Relaxed point defects in Sr2FeC2N2 (Ibam)

Each is one defect in a periodic cell, named by the atoms that it adds and removes. Nearby atoms may have rearranged, and its site needn't be the most stable one. Unless it was free, the lattice is the bulk crystal's, which may come from another functional.

Fe in place of one N atom (C20Fe11N19Sr20, charge +2, atomic moments summing to 2.8 μB), loosely relaxed in r2SCAN:
70
Lattice="-3.7812 -5.1891 -7.6394 -3.7812 5.1891 -7.6394 7.5624 0 -10.1858" pbc="T T T"
Fe 0.001 0.024 -24.208
C 1.25 -0.587 -22.926
Fe 0.007 0.065 -21.664
C -1.178 -0.738 -20.406
C 1.176 0.812 -20.376
N 2.388 1.311 -20.379
Fe -0.002 0.006 -19.117
N 2.358 -1.306 -17.865
C 1.163 -0.781 -17.85
Sr 1.142 -3.631 -17.822
Sr -2.611 -1.565 -17.831
C -1.195 0.73 -17.843
N -2.401 1.225 -17.831
Sr 2.405 1.597 -17.82
C 2.567 4.469 -17.832
Fe -0.013 -0.022 -16.572
C 2.583 -4.391 -15.301
N 1.374 -3.906 -15.287
Sr 2.555 -1.479 -15.319
N -2.385 -1.308 -15.292
C -1.186 -0.792 -15.294
C -6.302 0.613 -15.287
C 1.122 0.797 -15.289
N -5.089 1.089 -15.29
Sr -2.571 1.496 -15.278
Sr 1.174 3.711 -15.284
N 2.301 1.356 -15.249
Sr 4.691 2.021 -14.986
Fe -0.029 -0.011 -14.03
Sr 1.217 -3.622 -12.756
Sr 4.96 -1.49 -12.81
N 2.396 -1.238 -12.768
C 1.18 -0.771 -12.776
N -1.338 -3.979 -12.743
Sr -2.589 -1.567 -12.735
N -5.108 -1.081 -12.74
C -1.193 0.736 -12.732
N -2.384 1.262 -12.674
N 5.186 1.294 -12.684
Sr 2.509 1.542 -12.681
Sr -4.891 1.681 -12.742
Sr -1.165 3.591 -12.742
N 1.401 3.939 -12.743
Fe 0.004 -0.047 -11.494
Sr -1.13 -3.7 -10.213
Sr 2.606 -1.604 -10.217
Sr -4.969 -1.441 -10.202
N -2.375 -1.316 -10.196
N 5.136 -1.2 -10.228
C -1.172 -0.825 -10.246
C 1.196 0.697 -10.232
N 2.376 1.233 -10.165
N -1.427 3.878 -10.211
C -2.611 4.41 -10.2
Sr -2.601 1.495 -10.095
Fe -0.001 -0.044 -8.97
Sr -2.83 -2.041 -7.826
C -0.98 0.853 -7.791
N 2.397 -1.286 -7.661
C 1.204 -0.8 -7.65
Sr 2.596 1.544 -7.638
Sr -1.122 3.577 -7.611
Fe -2.326 0.342 -6.719
Fe 0.022 0.043 -6.398
N -2.48 -1.053 -5.274
C -1.236 -0.597 -5.099
C 1.25 0.716 -5.101
Fe -0.019 0.033 -3.834
C -1.176 0.795 -2.522
Fe 0.013 -0.018 -1.28

C in place of one Sr atom (C21Fe10N20Sr19, charge -2, atomic moments summing to 2 μB), loosely relaxed in r2SCAN:
70
Lattice="-3.7812 -5.1891 -7.6394 -3.7812 5.1891 -7.6394 7.5624 0 -10.1858" pbc="T T T"
Fe -0.008 -0.077 -24.186
C 1.215 -0.771 -22.912
Fe 0.002 -0.007 -21.659
N 2.375 1.296 -20.451
C -1.215 -0.731 -20.4
C 1.174 0.772 -20.415
Fe -0.068 0.075 -19.132
Sr -2.58 -1.537 -17.853
N 2.182 -1.347 -17.87
C 1.046 -0.747 -17.858
Sr 2.54 1.519 -17.865
Sr 1.163 -3.708 -17.825
C -1.252 0.826 -17.85
N -2.466 1.321 -17.834
C 2.576 4.4 -17.838
Fe -0.068 0.061 -16.569
Sr 2.662 -1.534 -15.453
C 2.597 -4.451 -15.302
N 1.393 -3.928 -15.286
N -2.401 -1.301 -15.315
C -1.207 -0.755 -15.294
C -6.3 0.575 -15.268
C 1.173 0.751 -15.296
N -5.065 0.91 -15.292
N 2.395 1.234 -15.308
Sr -2.589 1.568 -15.305
Sr 4.966 1.563 -15.308
Sr 1.215 3.619 -15.325
Fe -0.018 0.004 -14.026
Sr -5.02 1.67 -12.92
Sr -2.6 -1.542 -12.779
Sr 4.958 -1.526 -12.82
N 2.418 -1.214 -12.82
C 1.201 -0.718 -12.763
C -1.209 0.763 -12.756
N -2.421 1.265 -12.759
Sr 2.603 1.569 -12.755
N 1.365 3.931 -12.768
Sr 1.198 -3.586 -12.747
N -5.151 -1.285 -12.723
N 5.171 1.254 -12.718
Sr -1.162 3.612 -12.745
N -1.306 -3.92 -12.646
Fe 0.013 0.045 -11.469
N 5.136 -1.279 -10.255
N -2.413 -1.207 -10.324
Sr 2.563 -1.51 -10.233
C -1.218 -0.741 -10.225
N 2.408 1.252 -10.195
Sr -2.629 1.513 -10.187
N -1.36 3.892 -10.192
C -2.536 4.435 -10.154
Sr -4.864 -1.538 -10.1
C 1.176 0.773 -10.14
Sr -1.264 -3.496 -10.041
Fe -0.047 -0.089 -8.889
N 2.502 -1.211 -7.683
N -2.55 1.257 -7.655
Sr -1.153 3.436 -7.656
C 1.291 -0.73 -7.643
C -1.66 0.239 -7.582
Sr 2.566 1.537 -7.636
C -1.645 -0.914 -6.724
Fe 0.076 -0.178 -6.298
N -2.356 -1.114 -5.359
C 1.286 0.755 -5.045
C -1.12 -0.704 -4.907
Fe 0.023 0.019 -3.756
C -1.173 0.771 -2.505
Fe 0.006 -0.066 -1.259

C in place of one Sr atom (C21Fe10N20Sr19, charge -4), relaxed in r2SCAN:
70
Lattice="-3.7812 -5.1891 -7.6394 -3.7812 5.1891 -7.6394 7.5624 0 -10.1858" pbc="T T T"
Fe -0.013 -0.133 -24.163
C 1.215 -0.814 -22.888
Fe -0.006 -0.032 -21.648
N 2.374 1.264 -20.45
C -1.237 -0.703 -20.381
C 1.172 0.748 -20.416
Fe -0.083 0.098 -19.117
Sr -2.615 -1.517 -17.853
Sr 2.58 1.484 -17.856
Sr 1.201 -3.71 -17.799
N 2.17 -1.343 -17.846
C 1.034 -0.736 -17.848
C -1.279 0.854 -17.843
N -2.493 1.354 -17.816
C 2.548 4.361 -17.803
Fe -0.077 0.088 -16.582
Sr 2.742 -1.528 -15.42
C 2.599 -4.472 -15.29
N 1.404 -3.923 -15.262
N -2.391 -1.31 -15.327
C -1.22 -0.722 -15.305
C -6.27 0.437 -15.254
N -5.023 0.707 -15.258
C 1.179 0.755 -15.319
N 2.406 1.232 -15.315
Sr 4.969 1.498 -15.282
Sr -2.663 1.646 -15.289
Sr 1.161 3.602 -15.268
Fe -0.024 0.049 -14.058
Sr -5.089 1.76 -12.991
Sr -2.597 -1.511 -12.796
N 2.396 -1.204 -12.805
C 1.193 -0.668 -12.781
C -1.22 0.838 -12.786
N -2.441 1.323 -12.787
Sr 2.629 1.602 -12.751
Sr 1.13 -3.553 -12.717
Sr 4.946 -1.559 -12.658
N -5.163 -1.344 -12.705
N 5.174 1.268 -12.683
Sr -1.239 3.707 -12.726
N 1.335 3.975 -12.74
N -1.356 -3.845 -12.618
Fe 0.016 0.137 -11.543
N -2.403 -1.099 -10.377
C -1.191 -0.642 -10.347
Sr 2.523 -1.48 -10.191
C 1.222 0.822 -10.152
N 2.457 1.313 -10.217
Sr -2.664 1.55 -10.224
N -1.376 3.866 -10.161
C -2.55 4.432 -10.16
Sr -4.839 -1.541 -10.091
N 5.094 -1.292 -10.14
Sr -1.327 -3.367 -9.892
Fe 0.044 -0.07 -9.014
C -1.153 -1.203 -7.646
N 2.469 -1.199 -7.645
C 1.235 -0.714 -7.634
C -1.578 0.084 -7.642
N -2.511 1.042 -7.649
Sr 2.551 1.527 -7.623
Sr -1.107 3.279 -7.645
Fe 0.05 -0.081 -6.26
C 1.219 0.814 -5.088
N -2.384 -1.165 -4.895
C -1.167 -0.707 -4.93
Fe 0.037 0.061 -3.742
C -1.173 0.753 -2.483
Fe -0.016 -0.118 -1.232

C in place of one Sr atom (C21Fe10N20Sr19, charge -1, atomic moments summing to 1.1 μB), loosely relaxed in r2SCAN:
70
Lattice="-3.7812 -5.1891 -7.6394 -3.7812 5.1891 -7.6394 7.5624 0 -10.1858" pbc="T T T"
Fe -0.012 -0.067 -24.19
C 1.206 -0.773 -22.912
Fe -0.005 -0.012 -21.66
C -1.209 -0.745 -20.395
C 1.164 0.763 -20.408
N 2.363 1.289 -20.442
Fe -0.068 0.06 -19.122
N 2.182 -1.367 -17.859
C 1.05 -0.764 -17.851
Sr 2.521 1.525 -17.869
Sr 1.146 -3.718 -17.823
Sr -2.586 -1.531 -17.841
C -1.249 0.817 -17.841
N -2.462 1.313 -17.826
C 2.584 4.404 -17.841
Fe -0.062 0.05 -16.563
Sr 2.67 -1.556 -15.452
C 2.595 -4.45 -15.3
N 1.391 -3.93 -15.285
N -2.397 -1.299 -15.297
C -1.203 -0.758 -15.291
C -6.313 0.611 -15.264
C 1.186 0.742 -15.299
N -5.083 0.965 -15.291
N 2.407 1.218 -15.301
Sr 4.984 1.55 -15.32
Sr -2.584 1.558 -15.3
Sr 1.235 3.615 -15.326
Fe -0.007 -0.001 -14.024
Sr -5.013 1.634 -12.892
Sr -2.615 -1.546 -12.763
Sr 4.967 -1.536 -12.832
N 2.422 -1.218 -12.813
C 1.201 -0.738 -12.771
C -1.206 0.744 -12.763
N -2.414 1.249 -12.759
N 1.372 3.915 -12.762
Sr 1.211 -3.601 -12.737
N -5.157 -1.283 -12.716
N 5.165 1.24 -12.725
Sr 2.597 1.558 -12.74
Sr -1.15 3.605 -12.745
N -1.316 -3.919 -12.643
Fe -0.003 0.001 -11.472
N 5.145 -1.277 -10.269
N -2.42 -1.221 -10.264
C -1.238 -0.744 -10.257
Sr 2.578 -1.535 -10.233
Sr -2.65 1.543 -10.204
N -1.357 3.9 -10.197
C -2.534 4.436 -10.155
Sr -1.251 -3.518 -10.055
Sr -4.887 -1.552 -10.092
C 1.12 0.725 -10.128
N 2.329 1.246 -10.138
Fe -0.068 -0.133 -8.879
N 2.52 -1.216 -7.688
N -2.551 1.377 -7.705
C 1.311 -0.744 -7.616
C -1.657 0.383 -7.577
Sr 2.603 1.553 -7.606
Sr -1.151 3.496 -7.65
C -1.634 -0.767 -6.774
Fe 0.105 -0.154 -6.328
N -2.316 -1.123 -5.485
C 1.281 0.755 -5.018
C -1.088 -0.735 -4.948
Fe 0.017 -0.005 -3.758
C -1.177 0.765 -2.515
Fe 0.007 -0.05 -1.262

C in place of one Sr atom (C21Fe10N20Sr19, charge -3, atomic moments summing to 1.2 μB), loosely relaxed in r2SCAN:
70
Lattice="-3.7812 -5.1891 -7.6394 -3.7812 5.1891 -7.6394 7.5624 0 -10.1858" pbc="T T T"
Fe -0.002 -0.112 -24.173
C 1.216 -0.806 -22.893
Fe -0.002 -0.029 -21.65
C -1.225 -0.713 -20.382
C 1.171 0.748 -20.408
N 2.373 1.263 -20.442
Fe -0.083 0.092 -19.112
Sr -2.604 -1.519 -17.853
Sr 2.533 1.505 -17.854
Sr 1.202 -3.714 -17.803
N 2.172 -1.335 -17.843
C 1.035 -0.736 -17.843
C -1.276 0.85 -17.837
N -2.491 1.348 -17.81
C 2.571 4.376 -17.816
Fe -0.076 0.084 -16.569
Sr 2.738 -1.53 -15.419
C 2.613 -4.455 -15.294
N 1.417 -3.91 -15.264
N -2.399 -1.294 -15.321
C -1.217 -0.726 -15.296
C -6.276 0.487 -15.266
N -5.03 0.767 -15.266
C 1.182 0.753 -15.307
N 2.409 1.228 -15.303
Sr 4.967 1.508 -15.259
Sr -2.637 1.612 -15.287
Sr 1.234 3.614 -15.267
Fe -0.017 0.036 -14.041
Sr -5.092 1.735 -12.957
Sr -2.601 -1.523 -12.787
N 2.399 -1.219 -12.797
C 1.198 -0.69 -12.77
C -1.214 0.815 -12.772
N -2.429 1.307 -12.782
N -1.378 -3.874 -12.656
Sr 1.129 -3.572 -12.716
Sr 4.949 -1.56 -12.668
N -5.162 -1.339 -12.706
N 5.179 1.262 -12.69
Sr 2.632 1.584 -12.739
Sr -1.199 3.684 -12.712
N 1.349 3.959 -12.736
Fe 0.02 0.102 -11.511
N -2.423 -1.098 -10.38
C -1.209 -0.669 -10.351
Sr 2.568 -1.498 -10.205
N 5.118 -1.281 -10.151
C 1.212 0.784 -10.155
N 2.44 1.282 -10.195
Sr -2.675 1.553 -10.234
N -1.367 3.869 -10.172
C -2.545 4.426 -10.172
Sr -4.848 -1.535 -10.085
Sr -1.335 -3.386 -9.925
Fe 0.023 -0.133 -8.953
C -1.322 -1.127 -7.669
N 2.543 -1.184 -7.645
C 1.338 -0.711 -7.601
C -1.722 0.138 -7.624
N -2.533 1.175 -7.641
Sr 2.588 1.567 -7.627
Sr -1.135 3.365 -7.645
Fe 0.048 -0.152 -6.34
C 1.206 0.777 -5.101
N -2.394 -1.165 -4.904
C -1.178 -0.733 -4.938
Fe 0.037 0.04 -3.779
C -1.171 0.75 -2.502
Fe -0.002 -0.097 -1.258

C in place of one Fe atom (C21Fe9N20Sr20, charge +2), loosely relaxed in r2SCAN:
70
Lattice="-3.7812 -5.1891 -7.6394 -3.7812 5.1891 -7.6394 7.5624 0 -10.1858" pbc="T T T"
C 0.012 -0.01 -25.129
C 1.173 -0.819 -22.433
Fe -0.002 0.001 -21.407
N 2.462 1.217 -20.266
C -1.255 -0.748 -20.24
C 1.254 0.74 -20.237
Fe 0.005 -0.021 -18.956
C 2.733 4.466 -18.077
Sr 1.209 -3.677 -17.817
Sr -2.601 -1.587 -17.778
N 2.385 -1.326 -17.794
N -2.374 1.264 -17.775
Sr 2.581 1.49 -17.784
N 1.558 3.96 -17.801
C 1.182 -0.797 -17.722
C -1.186 0.732 -17.725
Fe -0.005 -0.031 -16.469
N 1.533 -3.945 -15.275
N -5.319 1.21 -15.261
Sr 4.941 1.492 -15.29
Sr 2.59 -1.503 -15.242
N -2.443 -1.225 -15.241
C -1.228 -0.736 -15.222
C 1.17 0.757 -15.229
N 2.381 1.266 -15.249
Sr -2.646 1.571 -15.248
Sr 1.311 3.681 -15.226
C 2.595 -4.387 -14.787
Fe -0.015 -0.001 -13.968
N -1.377 -3.926 -12.777
N 5.175 1.235 -12.758
Sr -1.181 3.587 -12.768
Sr -2.599 -1.567 -12.727
Sr 4.957 -1.589 -12.747
N -5.332 -1.262 -12.748
N 2.407 -1.236 -12.707
C 1.202 -0.731 -12.717
C -1.228 0.726 -12.715
N -2.448 1.197 -12.725
Sr -5.088 1.482 -12.689
Sr 2.592 1.571 -12.72
Sr 1.132 -3.569 -12.635
N 1.322 3.962 -12.624
Fe 0.004 -0.002 -11.465
C -2.574 4.439 -10.448
Sr -1.179 -3.637 -10.188
Sr 2.67 -1.567 -10.159
N -2.383 -1.274 -10.195
C -1.178 -0.758 -10.211
C 1.23 0.726 -10.215
N 2.446 1.212 -10.191
Sr -2.576 1.542 -10.206
N -1.397 3.937 -10.236
Sr -4.905 -1.605 -10.109
Fe 0.021 -0.002 -8.969
C -2.715 -4.477 -7.899
Sr -2.553 -1.509 -7.653
N 2.439 -1.229 -7.662
C 1.23 -0.741 -7.707
C -1.168 0.77 -7.714
N -2.373 1.292 -7.656
Sr 2.6 1.584 -7.655
Sr -1.204 3.651 -7.655
Fe 0.009 -0.009 -6.483
C -1.188 -0.788 -5.223
C 1.212 0.743 -5.218
N -2.392 -1.298 -5.137
Fe -0.004 -0.005 -4.035
C -1.21 0.735 -2.802
Fe 0.004 0.002 -1.632

C in place of one Fe atom (C21Fe9N20Sr20, charge -2), loosely relaxed in r2SCAN:
70
Lattice="-3.7812 -5.1891 -7.6394 -3.7812 5.1891 -7.6394 7.5624 0 -10.1858" pbc="T T T"
C 1.29 -0.855 -22.478
Fe 0.108 -0.054 -21.505
C -1.192 -0.737 -20.313
C 1.265 0.76 -20.283
N 2.491 1.222 -20.263
Fe 0.004 0.047 -19.007
Sr 1.231 -3.592 -17.895
Sr -2.595 -1.584 -17.784
N 2.422 -1.217 -17.782
C 1.207 -0.712 -17.776
C -1.224 0.757 -17.77
N -2.433 1.265 -17.766
Sr 2.596 1.632 -17.804
C 3.406 -4.851 -16.864
Fe -0.018 -0.002 -16.506
C 2.923 -4.53 -15.45
N 1.619 -4.053 -15.324
Sr 2.601 -1.599 -15.253
N -2.462 -1.215 -15.263
C -1.239 -0.733 -15.258
C 1.185 0.743 -15.258
N 2.389 1.26 -15.276
Sr 4.981 1.475 -15.301
Sr -2.705 1.564 -15.246
Sr 1.319 3.722 -15.206
Fe -0.012 -0.017 -13.988
N -1.341 -3.943 -12.787
Sr -2.585 -1.616 -12.763
N -5.195 -1.327 -12.754
N 5.084 1.232 -12.839
Sr -1.161 3.6 -12.761
Sr 1.199 -3.648 -12.71
Sr 5.013 -1.527 -12.683
N 2.414 -1.258 -12.714
C 1.206 -0.755 -12.735
C -1.225 0.716 -12.731
N -2.443 1.204 -12.732
Sr 2.602 1.564 -12.744
Sr -5.069 1.524 -12.627
N 1.374 3.95 -12.644
Fe 0.001 -0.014 -11.478
N -1.284 3.921 -10.292
C -2.523 4.402 -10.275
Sr -1.257 -3.69 -10.153
Sr 2.683 -1.568 -10.155
N -2.399 -1.277 -10.209
C -1.19 -0.769 -10.207
C 6.427 -0.513 -10.245
C 1.213 0.713 -10.208
N 2.42 1.227 -10.2
Sr -2.554 1.574 -10.195
Sr -4.934 -1.619 -10.103
N 5.234 -1.134 -10.082
Fe 0.018 -0.03 -8.955
N 2.453 -1.259 -7.66
C 1.239 -0.755 -7.685
C -1.172 0.763 -7.69
N -2.371 1.306 -7.659
Sr 2.729 1.527 -7.675
Sr -1.362 3.755 -7.714
C -3.003 -4.54 -7.602
Sr -2.584 -1.535 -7.632
N -1.762 -3.992 -7.44
Fe 0.022 -0.024 -6.464
C -1.184 -0.772 -5.164
C 1.231 0.719 -5.168
N -2.403 -1.278 -5.113
Fe 0.015 -0.01 -3.987
C -1.246 0.74 -2.661
Fe -0.035 -0.082 -1.564

C in place of one Fe atom (C21Fe9N20Sr20, charge -4), loosely relaxed in r2SCAN:
70
Lattice="-3.7812 -5.1891 -7.6394 -3.7812 5.1891 -7.6394 7.5624 0 -10.1858" pbc="T T T"
C 1.222 -0.896 -22.387
Fe 0.004 0.015 -21.504
N 2.442 1.211 -20.285
Sr 2.524 -1.575 -20.238
C -1.213 -0.729 -20.209
C 1.224 0.736 -20.205
Fe -0.012 0.024 -18.937
C 2.696 4.386 -18.083
Sr 1.688 -3.748 -17.853
Sr -2.592 -1.589 -17.765
C 1.214 -0.758 -17.76
C -1.265 0.775 -17.77
Sr 2.608 1.551 -17.799
N 1.467 3.872 -17.787
N 2.456 -1.19 -17.701
N -2.496 1.242 -17.688
C 3.843 4.893 -17.441
Fe -0.022 0.037 -16.478
N 1.472 -3.854 -15.27
N -5.375 1.166 -15.254
Sr 5 1.5 -15.327
Sr 2.603 -1.46 -15.218
N -2.451 -1.219 -15.245
C -1.246 -0.693 -15.243
C 1.176 0.803 -15.238
N 2.398 1.304 -15.239
Sr -2.811 1.577 -15.231
Sr 1.457 3.771 -15.25
C 2.565 -4.263 -14.733
Fe -0.022 0.036 -13.981
N -1.322 -3.919 -12.809
Sr -2.66 -1.606 -12.755
N 5.113 1.226 -12.844
Sr -1.133 3.568 -12.825
Sr 4.982 -1.574 -12.716
N -5.235 -1.299 -12.705
N 2.408 -1.204 -12.687
C 1.196 -0.699 -12.725
C -1.264 0.715 -12.724
N -2.491 1.187 -12.734
Sr -5.217 1.439 -12.731
Sr 2.674 1.592 -12.678
Sr 1.238 -3.595 -12.581
N 1.369 3.935 -12.636
Fe -0.02 0.007 -11.476
N -1.258 3.872 -10.363
C -2.496 4.34 -10.351
Sr -1.285 -3.692 -10.177
N -2.429 -1.266 -10.219
C -1.214 -0.765 -10.216
C 1.232 0.708 -10.216
N 2.438 1.216 -10.193
Sr -2.603 1.557 -10.222
Sr 2.714 -1.578 -10.144
Fe 0.022 -0.037 -8.984
C -3 -4.288 -7.696
Sr -2.569 -1.591 -7.662
N 2.504 -1.201 -7.687
C 1.278 -0.729 -7.721
C -1.167 0.743 -7.717
N -2.369 1.264 -7.691
Sr 2.689 1.606 -7.695
Sr -1.45 3.811 -7.724
Fe 0.045 -0.023 -6.504
C -1.165 -0.774 -5.22
C 1.257 0.728 -5.21
N -2.384 -1.284 -5.139
Fe 0.036 -0.012 -4.05
C -1.217 0.73 -2.72
Fe -0.056 -0.197 -1.707

C in place of one Fe atom (C21Fe9N20Sr20, charge -1, atomic moments summing to 0.9 μB), loosely relaxed in r2SCAN:
70
Lattice="-3.7812 -5.1891 -7.6394 -3.7812 5.1891 -7.6394 7.5624 0 -10.1858" pbc="T T T"
C 1.306 -0.842 -22.498
Fe 0.097 -0.056 -21.538
C -1.195 -0.737 -20.327
C 1.253 0.752 -20.292
N 2.474 1.225 -20.27
Fe 0.003 0.037 -19.025
Sr 1.193 -3.607 -17.875
Sr -2.595 -1.576 -17.793
N 2.408 -1.237 -17.782
C 1.194 -0.729 -17.778
C -1.217 0.753 -17.777
N -2.421 1.266 -17.772
Sr 2.592 1.595 -17.804
C 3.444 -4.889 -16.891
Fe -0.021 -0.007 -16.507
C 2.91 -4.523 -15.452
N 1.633 -4.015 -15.346
N -2.461 -1.232 -15.261
C -1.241 -0.745 -15.26
C 1.182 0.751 -15.261
N 2.387 1.266 -15.272
Sr 4.969 1.483 -15.297
Sr 2.602 -1.57 -15.249
Sr -2.705 1.555 -15.244
Sr 1.297 3.714 -15.205
N -5.499 1.186 -15.07
Fe -0.014 -0.017 -13.998
N -1.355 -3.944 -12.776
N -5.182 -1.319 -12.754
N 5.087 1.24 -12.819
Sr -1.168 3.603 -12.761
Sr 1.193 -3.644 -12.723
Sr -2.577 -1.612 -12.75
Sr 5.006 -1.533 -12.68
N 2.413 -1.252 -12.715
C 1.204 -0.754 -12.737
C -1.22 0.717 -12.73
N -2.435 1.207 -12.731
Sr 2.591 1.57 -12.741
N 1.37 3.964 -12.654
Sr -5.041 1.547 -12.629
Fe 0.002 -0.015 -11.476
N -1.306 3.95 -10.277
C -2.548 4.413 -10.285
Sr -1.234 -3.682 -10.153
Sr 2.68 -1.567 -10.159
N -2.393 -1.281 -10.2
C -1.186 -0.771 -10.206
C 6.453 -0.569 -10.208
C 1.212 0.721 -10.214
N 2.419 1.233 -10.198
Sr -2.561 1.562 -10.196
Sr -4.928 -1.616 -10.097
N 5.245 -1.144 -10.072
Fe 0.017 -0.019 -8.957
N 2.44 -1.256 -7.661
C 1.23 -0.753 -7.681
C -1.173 0.765 -7.687
N -2.375 1.299 -7.664
Sr 2.702 1.537 -7.662
Sr -1.32 3.724 -7.707
C -2.943 -4.557 -7.598
Sr -2.581 -1.542 -7.633
Fe 0.017 -0.018 -6.459
C -1.192 -0.766 -5.166
C 1.219 0.721 -5.162
N -2.41 -1.27 -5.112
Fe 0.001 -0.009 -3.974
C -1.252 0.737 -2.669
Fe -0.027 -0.032 -1.537

C in place of one N atom (C21Fe10N19Sr20, charge +1), loosely relaxed in r2SCAN:
70
Lattice="-3.7812 -5.1891 -7.6394 -3.7812 5.1891 -7.6394 7.5624 0 -10.1858" pbc="T T T"
Fe -0.007 -0.003 -24.192
C 1.185 -0.761 -22.923
Fe -0.006 -0.013 -21.647
C -1.193 -0.771 -20.379
C 1.172 0.741 -20.378
N 2.377 1.247 -20.385
Fe -0.013 -0.017 -19.101
Sr 1.174 -3.647 -17.83
Sr -2.593 -1.553 -17.823
N 2.378 -1.272 -17.828
C 1.176 -0.769 -17.825
C -1.194 0.742 -17.828
N -2.398 1.251 -17.826
Sr 2.499 1.562 -17.833
C 2.581 4.448 -17.83
Fe -0.006 -0.01 -16.554
C 2.59 -4.439 -15.28
N 1.388 -3.932 -15.277
Sr 2.601 -1.556 -15.28
N -2.401 -1.254 -15.281
C -1.196 -0.753 -15.281
C 1.191 0.738 -15.283
N -5.167 1.241 -15.285
N 2.399 1.235 -15.275
Sr -2.594 1.55 -15.287
Sr 4.95 1.551 -15.263
Sr 1.217 3.629 -15.286
Fe 0.001 -0.016 -14.012
C 1.187 -0.757 -12.767
C -1.196 0.726 -12.75
N -1.361 -3.957 -12.729
Sr 1.2 -3.652 -12.734
Sr -2.6 -1.574 -12.736
Sr 4.967 -1.548 -12.731
N -5.172 -1.259 -12.734
N 2.384 -1.26 -12.723
N -2.396 1.231 -12.748
N 5.165 1.246 -12.738
Sr -4.987 1.536 -12.748
Sr 2.591 1.544 -12.721
Sr -1.167 3.619 -12.743
N 1.38 3.919 -12.734
Fe -0.005 -0.008 -11.463
Sr -1.183 -3.648 -10.189
Sr -4.976 -1.551 -10.186
Sr 2.585 -1.556 -10.179
N -2.401 -1.233 -10.195
N 5.147 -1.225 -10.188
C -1.193 -0.762 -10.197
N 2.382 1.226 -10.17
Sr -2.658 1.601 -10.25
N -1.391 3.933 -10.202
C -2.592 4.441 -10.174
C 1.173 0.746 -10.148
Fe -0.024 0.002 -8.887
C 1.238 -0.751 -7.664
C -2.417 1.253 -7.709
C -2.594 -4.446 -7.641
Sr -2.607 -1.584 -7.638
N 2.425 -1.261 -7.65
Sr 2.613 1.572 -7.632
Sr -1.18 3.668 -7.65
C -1.249 0.771 -7.433
Fe 0.026 -0.019 -6.358
N -2.385 -1.255 -5.083
C -1.176 -0.771 -5.088
C 1.217 0.73 -5.091
Fe 0.009 -0.006 -3.813
C -1.192 0.744 -2.546
Fe -0.005 0.008 -1.275

C in place of one N atom (C21Fe10N19Sr20, charge +3), loosely relaxed in r2SCAN:
70
Lattice="-3.7812 -5.1891 -7.6394 -3.7812 5.1891 -7.6394 7.5624 0 -10.1858" pbc="T T T"
Fe -0.002 0.015 -24.172
C 1.204 -0.713 -22.902
Fe -0.009 -0.002 -21.64
C -1.201 -0.762 -20.371
C 1.187 0.734 -20.358
N 2.397 1.228 -20.353
Fe -0.001 -0.028 -19.099
Sr 1.21 -3.625 -17.812
Sr -2.61 -1.578 -17.83
N 2.421 -1.233 -17.82
C 1.207 -0.759 -17.834
C -1.205 0.706 -17.834
N -2.408 1.208 -17.826
Sr 2.572 1.544 -17.793
C 2.59 4.438 -17.796
Fe -0.006 -0.029 -16.57
C 2.574 -4.44 -15.257
N 1.366 -3.951 -15.272
Sr 2.572 -1.567 -15.278
N -2.408 -1.27 -15.286
C -1.199 -0.778 -15.309
C 1.163 0.735 -15.299
N -5.177 1.272 -15.276
N 2.353 1.258 -15.254
Sr -2.59 1.511 -15.283
Sr 1.185 3.642 -15.256
Sr 4.842 1.701 -15.144
Fe -0.014 -0.031 -14.04
N -1.446 -3.975 -12.768
C 1.197 -0.777 -12.786
C -1.184 0.734 -12.755
Sr 1.188 -3.657 -12.733
Sr 4.966 -1.587 -12.707
Sr -2.608 -1.548 -12.745
N 2.396 -1.267 -12.738
N -5.149 -1.2 -12.712
N 5.162 1.229 -12.692
N -2.379 1.252 -12.717
Sr -4.959 1.542 -12.714
Sr 2.564 1.549 -12.706
Sr -1.195 3.623 -12.739
N 1.37 3.935 -12.72
Fe 0.019 -0.035 -11.521
C -1.183 -0.795 -10.302
C 1.253 0.691 -10.279
Sr -1.177 -3.671 -10.189
Sr 2.635 -1.632 -10.187
Sr -4.971 -1.543 -10.162
N -2.37 -1.27 -10.191
N 5.176 -1.259 -10.163
N 2.421 1.211 -10.179
Sr -2.624 1.55 -10.188
N -1.425 3.918 -10.21
C -2.612 4.426 -10.139
Fe 0.044 -0.043 -9.039
C -1.105 0.85 -8.027
C 1.159 -0.752 -7.681
C -2.6 -4.424 -7.619
Sr -2.606 -1.588 -7.631
N 2.341 -1.235 -7.612
Sr 2.623 1.571 -7.643
Sr -1.174 3.719 -7.613
C -2.173 1.19 -7.379
Fe -0.154 0.148 -6.39
N -2.403 -1.252 -5.078
C 1.137 0.746 -5.136
C -1.244 -0.731 -5.003
Fe -0.029 -0.001 -3.804
C -1.206 0.737 -2.491
Fe 0.001 -0.005 -1.253
